Relaxed point defects in HfGe2O6 (C2/c)

Each is one defect in a periodic cell, named by the atoms that it adds and removes. Nearby atoms may have rearranged, and its site needn't be the most stable one. Unless it was free, the lattice is the bulk crystal's, which may come from another functional.

One Hf vacancy (Ge16Hf7O48), relaxed in r2SCAN:
71
Lattice="-10.1874 0 0.0137 -1.8772 9.2965 5.3284 0 18.5931 0" pbc="T T T"
O -6.478 9.264 0.069
O -1.448 4.871 0.222
O -6.436 18.586 0.161
O -1.434 13.963 0.255
O -9.203 8.816 0.608
O -4.183 4.181 0.69
O -4.144 13.396 0.768
O -9.174 17.976 0.754
O -3.772 6.648 1.222
O -9.139 11.566 1.19
O -4.05 16.209 1.239
Ge -2.779 5.073 1.275
Ge -3.368 8.443 1.308
Ge -7.583 8.645 1.266
Hf -10.633 10.273 1.336
Ge -7.556 17.901 1.317
Ge -3.454 17.85 1.264
Hf -5.741 5.594 1.367
Ge -2.49 13.147 1.376
Ge -8.63 13.204 1.363
Hf -5.582 15.008 1.381
Ge -8.714 3.884 1.484
O -7.03 7.009 1.495
O -1.996 11.505 1.459
O -9.319 20.752 1.518
O -7.028 16.274 1.612
O -1.752 8.634 1.923
O -1.867 17.938 1.947
O -7.014 4.095 2.041
O -6.99 13.414 2.028
O -4.621 9.116 2.299
O -4.516 18.797 2.304
O -9.709 4.852 2.485
O -9.742 13.947 2.48
O -10.382 20.595 2.477
O -7.411 9.457 2.782
O -7.31 18.806 2.804
O -2.332 13.911 2.932
O -2.404 23.339 2.917
O -10.085 19.434 3.313
O -10.162 9.928 3.357
O -5.089 14.549 3.392
O -5.091 23.86 3.382
O -5.111 11.602 3.701
Ge -4.435 9.994 3.844
Hf -1.432 17.67 3.839
O -10.077 7.183 3.886
Ge -3.421 14.825 3.911
Ge -8.512 10.102 3.976
Hf -6.488 12.925 4.004
O -10.205 16.284 3.954
Ge -4.461 19.306 3.954
Ge -8.379 19.503 3.958
O -5.108 20.92 3.997
Ge -9.657 14.65 4.054
O -2.972 16.47 4.104
Hf -6.457 22.319 4.112
Ge -3.46 24.133 4.108
Ge -9.567 24.165 4.076
Hf -11.639 8.504 4.206
O -8.052 11.759 4.202
O -8.048 21.163 4.223
O -2.975 25.766 4.213
O -2.779 10.01 4.271
O -2.802 19.209 4.597
O -8.003 14.533 4.706
O -7.902 23.904 4.692
O -5.479 9.185 4.987
O -5.436 18.274 4.994
O -10.641 13.679 5.156
O -10.626 23.297 5.158

N in place of one O atom (Ge16Hf8NO47, charge +1), loosely relaxed in r2SCAN:
72
Lattice="-10.1874 0 0.0137 -1.8772 9.2965 5.3284 1.8772 9.2965 -5.3284" pbc="T T T"
O -7.448 8.641 -4.845
Ge -5.851 8.309 -4.215
Ge -1.721 8.589 -4.065
Hf 1.416 10.23 -4.115
O -2.532 7.027 -3.947
O -0.006 11.543 -3.944
O -0.031 8.7 -3.43
O -2.63 9.771 -3.129
O -5.546 8.806 -2.58
O -7.881 13.615 -2.503
O -0.569 4.509 -2.219
O -0.531 13.654 -2.171
O -8.21 9.736 -2.124
O -3.274 5.208 -1.861
O -3.254 14.567 -1.888
O -8.256 6.998 -1.478
Ge -6.528 9.825 -1.492
Hf 0.477 8.313 -1.415
Ge -2.494 10.205 -1.43
O -3.16 2.415 -1.314
O -5.89 11.445 -1.341
O -2.957 11.883 -1.342
Hf -4.613 12.923 -1.294
Ge -1.59 14.727 -1.255
Ge -7.625 14.844 -1.278
Ge -1.626 5.475 -1.184
O -1.075 7.129 -1.242
Hf -4.683 3.619 -1.138
Ge -7.799 5.363 -1.102
O -6.131 2.315 -0.94
O -0.842 9.942 -0.787
O -5.979 14.462 -0.613
O -6.102 5.187 -0.534
O -3.603 9.213 -0.483
O -6.492 18.21 0.03
O -8.92 4.781 0.113
O -6.4 9.059 0.074
N -8.509 14.895 0.413
O -1.534 4.961 0.489
O -1.478 14.29 0.45
O -9.196 8.817 0.587
O -4.188 4.088 0.841
O -4.151 13.377 0.793
O -9.174 11.801 0.886
O -7.51 15.737 1.146
O -9.072 2.122 1.177
O -4.15 6.98 1.2
Ge -3.53 8.616 1.166
Hf -10.547 10.403 1.21
Ge -7.568 8.513 1.269
Hf -5.592 5.685 1.438
O -1.904 11.584 1.419
Hf -5.53 14.748 1.436
Ge -8.662 3.78 1.528
Ge -2.514 3.872 1.468
Ge -2.463 13.223 1.459
Ge -8.671 13.352 1.498
O -7.165 6.852 1.606
O -1.843 8.804 1.783
O -6.98 4.073 2.082
O -4.53 9.618 2.213
O -6.993 13.337 2.168
O -7.374 9.505 2.703
O -9.812 13.643 2.798
O -10.131 9.924 3.221
O -9.971 7.15 3.529
Hf -1.389 8.331 3.734
O -2.834 7.049 3.918
Ge -4.454 10.071 3.902
Ge -8.496 9.997 3.959
O -2.777 9.868 4.515
O -5.466 8.998 4.884

N in place of one O atom (Ge16Hf8NO47, charge +3), loosely relaxed in r2SCAN:
72
Lattice="-10.1874 0 0.0137 -1.8772 9.2965 5.3284 1.8772 9.2965 -5.3284" pbc="T T T"
O -4.627 9.27 -5.107
O -7.409 8.739 -4.698
Ge -1.689 8.55 -4.033
Hf 1.316 10.058 -3.966
O 0.083 11.507 -3.987
O -2.236 6.917 -3.906
N -6.981 11.413 -3.764
O -5.25 6.793 -3.629
O -5.955 10.872 -3.479
O 0.006 8.627 -3.364
O -2.624 9.701 -3.102
O -0.487 4.505 -2.237
O -0.587 13.501 -2.206
O -8.454 9.996 -1.89
O -3.223 14.487 -1.911
O -3.233 5.157 -1.834
O -8.281 6.873 -1.58
Ge -2.612 10.043 -1.383
Hf -4.603 3.575 -1.273
Ge -7.699 5.242 -1.339
Hf 0.475 8.172 -1.346
O -3.311 11.636 -1.259
Ge -1.546 14.669 -1.295
Ge -1.576 5.397 -1.183
Hf -4.65 13.015 -1.185
Ge -7.596 14.79 -1.163
O -1.092 7.073 -1.138
O -6.486 12.086 -1.043
O -8.042 16.538 -1.012
O -6.049 5.066 -0.659
O -0.94 9.837 -0.737
Ge -7.527 10.777 -0.569
O -3.629 8.918 -0.489
O -5.951 14.67 -0.534
O -8.811 4.467 -0.199
O -8.794 14.055 -0.121
O -6.614 9.506 0.212
O -1.474 14.353 0.426
O -1.464 4.838 0.47
O -9.214 8.68 0.631
Ge -7.661 17.323 0.648
O -8.772 11.402 0.722
O -4.18 3.946 0.752
O -4.121 13.397 0.804
Ge -3.509 8.429 1.186
Hf -0.446 10.23 1.203
O -7.051 6.773 1.256
O -4.005 6.765 1.26
Ge -7.538 8.426 1.272
Ge -8.518 13.121 1.332
Ge -2.519 3.803 1.417
Hf -5.52 5.538 1.355
O -1.704 11.671 1.36
Ge -2.426 13.268 1.429
Ge -8.624 4.116 1.492
Hf -5.509 14.892 1.518
O -1.837 8.774 1.837
O -6.894 13.291 2.007
O -6.978 4.168 2.144
O -4.523 9.414 2.239
O -9.721 5.077 2.484
O -9.72 13.538 2.523
O -7.394 8.984 2.922
O -10.114 9.823 3.22
Hf -1.476 8.416 3.849
O -2.719 6.971 3.864
Ge -8.451 9.953 3.918
Ge -4.459 10 3.887
O -4.96 11.656 3.915
O -7.967 11.604 4.013
O -2.79 9.813 4.587
O -5.446 8.993 4.935

N in place of one O atom (Ge16Hf8NO47, atomic moments summing to 0.7 μB), loosely relaxed in r2SCAN:
72
Lattice="-10.1874 0 0.0137 -1.8772 9.2965 5.3284 1.8772 9.2965 -5.3284" pbc="T T T"
O -7.35 8.724 -4.752
Ge -5.703 8.478 -4.097
Ge -1.623 8.534 -4.09
Hf -8.736 10.273 -4.089
O -0.027 11.54 -3.964
O -5.333 6.786 -3.847
O 0.05 8.702 -3.445
O -2.592 9.638 -3.12
O -7.912 13.76 -2.685
O -5.484 9.388 -2.615
O -0.63 4.34 -2.192
O -0.608 13.606 -2.183
O -8.269 9.85 -2.076
O -3.28 5.243 -1.871
O -3.25 14.537 -1.877
O -8.155 7.072 -1.542
O -3.178 2.406 -1.359
Hf -9.677 8.311 -1.417
Ge -6.608 10.035 -1.423
Ge -2.536 10.097 -1.43
O -3.15 11.725 -1.351
O -0.973 7.048 -1.291
Ge -7.697 14.764 -1.26
Hf -4.671 3.661 -1.213
Ge -7.719 5.415 -1.214
Ge -1.614 5.427 -1.215
Hf -4.654 12.967 -1.235
Ge -1.58 14.716 -1.214
O -6.174 2.412 -1.054
O -6.146 11.694 -1.145
O -0.87 9.893 -0.784
O -6.059 5.218 -0.565
O -6.041 14.516 -0.595
O -3.54 9.024 -0.458
N -8.99 14.243 -0.051
O -8.865 4.852 -0.003
O -6.421 18.374 0.049
O -6.416 9.108 0.053
O -1.558 4.955 0.473
O -1.608 14.288 0.485
O -9.212 8.739 0.598
O -4.207 4.06 0.8
O -4.232 13.345 0.8
O -9.09 2.216 1.127
O -9.098 11.546 1.079
Ge -3.489 8.533 1.223
Hf -10.604 10.297 1.241
O -4.11 6.906 1.284
Ge -7.559 8.533 1.263
O -4.179 16.226 1.326
Ge -8.65 3.875 1.437
Ge -2.541 3.865 1.447
Hf -5.589 5.642 1.447
O -1.91 11.552 1.364
Ge -8.672 13.203 1.434
Ge -2.56 13.165 1.45
Hf -5.608 14.907 1.437
O -7.114 6.877 1.58
O -1.818 8.724 1.866
O -6.991 4.086 2.083
O -7.009 13.373 2.102
O -4.483 9.598 2.213
O -7.361 9.509 2.707
O -9.8 13.713 2.691
O -10.152 9.89 3.258
O -9.975 7.139 3.732
Hf -11.547 8.322 3.882
Ge -8.499 10.058 3.934
Ge -4.428 10.078 3.897
O -2.825 7.04 4.003
O -2.757 9.887 4.537
O -5.416 8.996 4.877

N in place of one O atom (Ge16Hf8NO47, charge +2, atomic moments summing to 0.7 μB), loosely relaxed in r2SCAN:
72
Lattice="-10.1874 0 0.0137 -1.8772 9.2965 5.3284 1.8772 9.2965 -5.3284" pbc="T T T"
O -4.535 9.374 -5.174
O -7.345 8.928 -4.641
Ge -5.661 8.325 -4.328
Ge -1.611 8.364 -4.072
Hf 1.354 10.226 -3.92
O -0.12 11.459 -3.828
O 0.042 8.647 -3.373
N -7.213 11.852 -3.312
O -2.647 9.361 -3.068
O -5.512 8.948 -2.62
O -0.513 13.711 -2.289
O -6.429 11.718 -2.218
O -8.349 9.735 -1.984
O -3.176 5.102 -1.916
O -3.222 14.439 -1.899
Ge -6.811 8.964 -1.508
O -3.367 11.54 -1.526
Hf -4.672 12.966 -1.467
O -7.846 7.365 -1.398
Ge -2.641 9.958 -1.425
Ge -1.482 5.172 -1.31
Ge -7.542 5.583 -1.267
O -0.788 6.782 -1.315
Hf 0.374 8.304 -1.319
O -3.289 2.31 -1.235
Hf -4.671 3.669 -1.227
Ge -1.539 14.671 -1.239
O -0.9 16.3 -1.175
O -6.337 2.623 -1.079
Ge -7.668 14.95 -1.132
O -8.05 16.666 -0.956
O -0.948 9.772 -0.769
O -5.917 5.376 -0.608
O -6.048 14.364 -0.646
O -3.575 8.89 -0.392
O -8.808 4.951 -0.213
O -8.802 13.973 -0.217
O -6.433 9.403 0.138
O -1.365 4.595 0.347
O -1.502 14.033 0.389
O -4.245 13.203 0.611
O -9.194 8.767 0.669
O -4.193 4.1 0.773
O -2.092 11.314 1.168
Ge -3.445 8.531 1.316
Hf -10.628 10.271 1.3
O -9.294 11.671 1.28
Ge -2.592 12.975 1.278
O -7.038 15.981 1.348
O -4.003 15.999 1.294
Ge -2.549 3.82 1.406
Ge -8.723 4.351 1.44
Hf -5.502 5.735 1.428
O -3.93 6.866 1.443
Ge -7.518 8.685 1.36
Ge -8.671 13.29 1.398
Hf -5.507 14.753 1.393
O -6.962 7.049 1.564
O -7.005 4.346 1.972
O -1.785 8.694 1.977
O -7.005 13.332 2.07
O -4.492 9.562 2.284
O -9.685 5.419 2.45
O -9.69 14.264 2.464
O -7.386 9.663 2.793
O -2.471 13.361 2.988
O -10.211 9.932 3.328
Hf -1.45 8.417 4.003
Ge -4.49 10.012 3.979
Ge -8.568 10.233 3.979
O -2.813 9.902 4.666
O -5.406 8.824 4.897

N in place of one O atom (Ge16Hf8NO47, charge -1), loosely relaxed in r2SCAN:
72
Lattice="-10.1874 0 0.0137 -1.8772 9.2965 5.3284 1.8772 9.2965 -5.3284" pbc="T T T"
O -7.313 8.724 -4.754
Ge -5.667 8.547 -4.062
Ge -1.609 8.501 -4.083
Hf -8.717 10.263 -4.116
O -0.045 11.495 -4.045
O -5.206 6.922 -3.671
O 0.067 8.691 -3.447
O -2.592 9.584 -3.098
O -7.924 13.744 -2.662
O -5.482 9.563 -2.643
O -0.64 4.303 -2.176
O -0.637 13.474 -2.205
O -8.274 9.864 -2.086
O -3.275 5.237 -1.872
O -3.191 14.5 -1.876
O -8.149 7.07 -1.553
Hf -9.666 8.309 -1.418
Ge -6.625 10.102 -1.415
Ge -2.547 10.084 -1.417
Hf -4.694 3.663 -1.27
O -0.955 7.032 -1.289
O -3.205 11.695 -1.35
Ge -7.719 5.403 -1.225
Ge -1.614 5.416 -1.217
Hf -4.666 13.004 -1.216
Ge -1.487 14.643 -1.196
Ge -7.8 14.728 -1.184
O -6.187 11.754 -1.094
O -6.176 2.406 -1.041
O -0.871 9.892 -0.786
O -6.06 5.211 -0.562
O -6.069 14.532 -0.575
O -3.532 8.999 -0.441
O -8.859 4.904 0.026
O -6.421 9.119 0.024
N -9.079 14.396 -0.009
O -6.408 18.38 0.032
O -1.563 4.938 0.471
O -1.631 14.268 0.509
O -9.196 8.742 0.592
O -4.213 4.031 0.761
O -4.246 13.328 0.816
O -9.108 2.244 1.102
O -9.125 11.576 1.12
Ge -3.461 8.494 1.238
Hf -10.585 10.312 1.246
O -4.071 6.861 1.254
Ge -7.54 8.533 1.255
Ge -8.746 13.305 1.334
O -4.123 16.178 1.309
Ge -2.553 3.82 1.41
O -1.943 11.518 1.363
Hf -5.639 14.919 1.435
Ge -8.667 3.905 1.456
Hf -5.561 5.612 1.454
Ge -2.58 13.138 1.462
O -7.051 6.894 1.579
O -1.796 8.699 1.871
O -6.996 4.095 2.094
O -7.057 13.416 2.087
O -4.492 9.521 2.23
O -7.356 9.522 2.692
O -9.812 13.647 2.734
O -10.154 9.883 3.261
O -9.935 7.12 3.634
Hf -11.499 8.258 3.877
Ge -8.499 10.064 3.919
Ge -4.422 10.067 3.897
O -5.07 11.688 3.909
O -2.797 6.987 3.954
O -2.749 9.854 4.524
O -5.418 9.011 4.897
